Relaxed surfaces of Zr5Sn3Al (P63/mcm)

Miller indices refer to the conventional cell with roughly a = 8.7 Å, c = 5.9 Å. A slab's termination, or an adsorbate's site, needn't be the most stable one. Unless it was free, the lattice is the bulk crystal's, which may come from another functional.

A (10-10) slab (4 Al, 12 Sn and 20 Zr atoms), relaxed in RPBE:
36
Lattice="5.9522 0 0 0 8.7922 0 0 0 28.4893" pbc="T T F"
Sn 1.488 2.648 7.475
Sn 4.464 6.144 7.475
Zr 0 0 8.057
Zr 2.976 0 8.057
Zr 4.464 3.132 8.272
Zr 1.488 5.66 8.272
Al 0 4.396 10.288
Al 2.976 4.396 10.288
Sn 4.464 1.062 10.485
Zr 1.488 1.998 10.529
Zr 4.464 6.794 10.529
Sn 1.488 7.73 10.485
Zr 4.464 3.307 12.435
Zr 1.488 5.485 12.435
Zr 0 0 12.972
Zr 2.976 0 12.972
Sn 1.488 2.668 13.441
Sn 4.464 6.124 13.441
Sn 4.464 1.728 15.048
Sn 1.488 7.065 15.048
Zr 0 4.396 15.517
Zr 2.976 4.396 15.517
Zr 1.488 1.089 16.054
Zr 4.464 7.703 16.054
Zr 4.464 2.398 17.96
Sn 1.488 3.334 18.004
Sn 4.464 5.458 18.004
Zr 1.488 6.394 17.96
Al 0 0 18.201
Al 2.976 0 18.201
Zr 1.488 1.264 20.217
Zr 4.464 7.528 20.217
Zr 0 4.396 20.432
Zr 2.976 4.396 20.432
Sn 4.464 1.748 21.014
Sn 1.488 7.044 21.014

A (10-10) slab with H added as an adsorbate (8 Al, 1 H, 24 Sn and 40 Zr atoms), relaxed in RPBE with the first 36 atoms held:
73
Lattice="5.9522 8.7922 0 -5.9522 8.7922 0 0 0 28.4893" pbc="T T F"
Sn 1.488 2.648 6.225
Sn -1.488 6.144 6.225
Sn 1.488 11.44 6.225
Sn -1.488 14.937 6.225
Zr 0 0 6.807
Zr -2.976 8.792 6.807
Zr 0 8.792 6.807
Zr 2.976 8.792 6.807
Zr -1.488 3.132 7.022
Zr 1.488 5.66 7.022
Zr -1.488 11.924 7.022
Zr 1.488 14.452 7.022
Al -2.976 4.396 9.038
Al 0 4.396 9.038
Al 2.976 4.396 9.038
Al 0 13.188 9.038
Sn -4.464 7.73 9.235
Sn 1.488 7.73 9.235
Sn -1.488 9.854 9.235
Sn 4.464 9.854 9.235
Zr -1.488 6.794 9.279
Zr 4.464 6.794 9.279
Zr -4.464 10.79 9.279
Zr 1.488 10.79 9.279
Zr -1.488 3.307 11.185
Zr 1.488 5.485 11.185
Zr -1.488 12.099 11.185
Zr 1.488 14.277 11.185
Zr 0 0 11.722
Zr -2.976 8.792 11.722
Zr 0 8.792 11.722
Zr 2.976 8.792 11.722
Sn 1.488 2.668 12.191
Sn -1.488 6.124 12.191
Sn 1.488 11.461 12.191
Sn -1.488 14.916 12.191
Sn -4.464 7.06 13.786
Sn 1.488 7.067 13.807
Sn -1.488 10.519 13.794
Sn 4.464 10.519 13.794
Zr -2.975 4.394 14.264
Zr -0.001 4.396 14.266
Zr 2.977 4.396 14.266
Zr -0.001 13.186 14.264
Zr -1.514 7.707 14.811
Zr 4.49 7.707 14.811
Zr -4.464 9.873 14.804
Zr 1.488 9.884 14.803
Zr -1.49 2.401 16.698
Sn 1.488 3.334 16.736
Sn -1.497 5.456 16.748
Zr 1.488 6.401 16.728
Zr -1.486 11.193 16.698
Sn 1.488 12.116 16.749
Sn -1.479 14.248 16.748
Zr 1.488 15.178 16.681
Al -0.017 8.788 16.94
Al 2.993 8.788 16.94
Al -5.93 8.804 16.991
Al -2.998 8.804 16.991
Zr 1.488 10.006 18.948
Zr -1.483 7.502 18.968
Zr 4.459 7.502 18.968
Zr -4.464 10.134 19.048
Zr -0.03 4.375 19.15
Zr -2.946 13.167 19.15
Zr 0.038 13.214 19.18
Zr 2.938 13.214 19.18
Sn -4.464 7.087 19.741
Sn -1.426 10.53 19.744
Sn 4.402 10.53 19.744
Sn 1.488 6.991 19.776
H 1.488 3.185 20.037
